Crystal record: RbSrRhF6 (F-43m)

This crystal was built from RbBaRhF6 (F-43m; itself a constructed crystal) by replacing Ba by Sr.

Structure relaxed by HSE06 in the program VASP. Also run on that structure: G0W0@r2SCAN (VASP). Relaxed separately: r2SCAN (VASP).

Computing times, on virtual CPUs of a shared Intel Xeon server
Method | k-points | One run
HSE06 (VASP) | 3×3×3 | not given
r2SCAN (VASP) | 5×5×5 | not given
MS2 (GPAW) | 5×5×5 | 2.7 min on 2 CPUs
MN15-L (VASP) | 5×5×5 | not given
RS-DDH (VASP) | 3×3×3 | not given
G0W0@r2SCAN (VASP) | 4×4×4 | not given
One run is the wall time to compute the 9-atom cell from scratch, at fixed geometry with those k-points, plus any analysis of its bands, orbitals and charges, which differs between methods. One run of RS-DDH (VASP) leaves out the run for its permittivity. Semilocal runs correct the energies, forces and stresses of HSE06 (VASP) for a coarse k-mesh, and a single run's time leaves them out.

A machine-learned potential finds that this structure, once disturbed, distorts and gains at least 41 meV per atom. The G0W0@r2SCAN gap is rough, as its basis and k-mesh aren't fully converged. The HSE06 k-mesh is coarse, which can put its gap about 0.05 eV off.

{"space_group": "F-43m (No. 216)", "abc_angstrom": [8.163, 8.163, 8.163], "angles": [90, 90, 90], "sites": [["F", "24g", 0.0097, 0.25, 0.25], ["Rb", "4a", 0, 0, 0], ["Rh", "4c", 0.25, 0.25, 0.25], ["Sr", "4b", 0, 0, 0.5]]}

Rh has 6 F at 1.96 Å.

Property | Method and value
Band gap (eV) | HSE06 gives 4.71, G0W0@r2SCAN gives 6.21, r2SCAN gives 2.71
Formation energy (eV/atom) | HSE06 gives −2.783, r2SCAN gives −2.880
Volume per atom (Å³) | HSE06 gives 15.11, r2SCAN gives 14.60
Harmonic-mean electron mass (m_e) | r2SCAN gives 1.910

In HSE06 the gap is direct. MN15-L in the program VASP disagrees on the harmonic-mean electron mass, giving 1.337 m_e. Local-orbital LDA in the program SIESTA disagrees on the volume per atom, giving 13.38 Å³.

At 0 K, PBEsol in the program Quantum ESPRESSO finds it unstable, with imaginary vibration at the zone centre (down to 108i cm⁻¹).